Relaxed crystal structures

Zr5Os3C (P4/mmm), relaxed in r2SCAN:
{"group": "P4/mmm", "cell": {"a": 3.308, "c": 14.206}, "sites": [["C", "1a", 0, 0, 0], ["Zr", "1c", 0.5, 0.5, 0], ["Zr", "2g", 0, 0, 0.1601], ["Os", "2h", 0.5, 0.5, 0.269], ["Zr", "2g", 0, 0, 0.386], ["Os", "1d", 0.5, 0.5, 0.5]]}

Zr5OsC3 (P4/mmm), relaxed in r2SCAN:
{"group": "P4/mmm", "cell": {"a": 3.336, "c": 12.469}, "sites": [["Os", "1c", 0.5, 0.5, 0], ["Zr", "2g", 0, 0, 0.1265], ["C", "2g", 0, 0, 0.3065], ["Zr", "2h", 0.5, 0.5, 0.3195], ["Zr", "1b", 0, 0, 0.5], ["C", "1d", 0.5, 0.5, 0.5]]}

Zr3OsC (P4/mmm), relaxed in r2SCAN:
{"group": "P4/mmm", "cell": {"a": 3.335, "c": 7.691}, "sites": [["Os", "1c", 0.5, 0.5, 0], ["Zr", "2g", 0, 0, 0.2052], ["C", "1b", 0, 0, 0.5], ["Zr", "1d", 0.5, 0.5, 0.5]]}

Zr5IrC3 (P4/mmm), relaxed in r2SCAN:
{"group": "P4/mmm", "cell": {"a": 3.361, "c": 12.301}, "sites": [["Ir", "1c", 0.5, 0.5, 0], ["Zr", "2g", 0, 0, 0.1252], ["C", "2g", 0, 0, 0.3052], ["Zr", "2h", 0.5, 0.5, 0.3178], ["Zr", "1b", 0, 0, 0.5], ["C", "1d", 0.5, 0.5, 0.5]]}

Zr5TaC3 (P31m), relaxed in r2SCAN:
{"group": "P31m", "cell": {"a": 5.695, "c": 5.336}, "sites": [["Ta", "1a", 0, 0, 0.23], ["Zr", "2b", "1/3", "2/3", 0.2515], ["C", "3c", 0.3245, 0, 0.0146], ["Zr", "3c", 0.6667, 0, 0.7672]]}

Zr3C2 (Fddd), relaxed in r2SCAN:
{"group": "Fddd", "origin": 1, "cell": {"a": 9.474, "b": 6.648, "c": 19.99}, "sites": [["C", "16g", 0, 0, 0.0826], ["C", "16g", 0, 0, 0.2497], ["Zr", "16f", 0, 0.2395, 0], ["Zr", "32h", 0.2403, 0.0068, 0.0801]]}

Zr5OsC3 (P4/nmm), relaxed in r2SCAN:
{"group": "P4/nmm", "origin": 2, "cell": {"a": 3.336, "c": 24.919}, "sites": [["C", "2c", 0.25, 0.25, 0.0482], ["Zr", "2c", 0.25, 0.25, 0.9559], ["Zr", "2c", 0.25, 0.25, 0.1383], ["Os", "2c", 0.25, 0.25, 0.7974], ["Zr", "2c", 0.25, 0.25, 0.2649], ["C", "2c", 0.25, 0.25, 0.3554], ["Zr", "2c", 0.25, 0.25, 0.6375], ["Zr", "2c", 0.25, 0.25, 0.4541], ["C", "2c", 0.25, 0.25, 0.5481]]}

Zr5Os3C (P4/nmm), relaxed in r2SCAN:
{"group": "P4/nmm", "origin": 2, "cell": {"a": 3.302, "c": 28.403}, "sites": [["C", "2c", 0.25, 0.25, 0.0427], ["Zr", "2c", 0.25, 0.25, 0.9613], ["Zr", "2c", 0.25, 0.25, 0.1224], ["Os", "2c", 0.25, 0.25, 0.8234], ["Zr", "2c", 0.25, 0.25, 0.2358], ["Os", "2c", 0.25, 0.25, 0.7073], ["Zr", "2c", 0.25, 0.25, 0.3502], ["Os", "2c", 0.25, 0.25, 0.592], ["Zr", "2c", 0.25, 0.25, 0.4641]]}
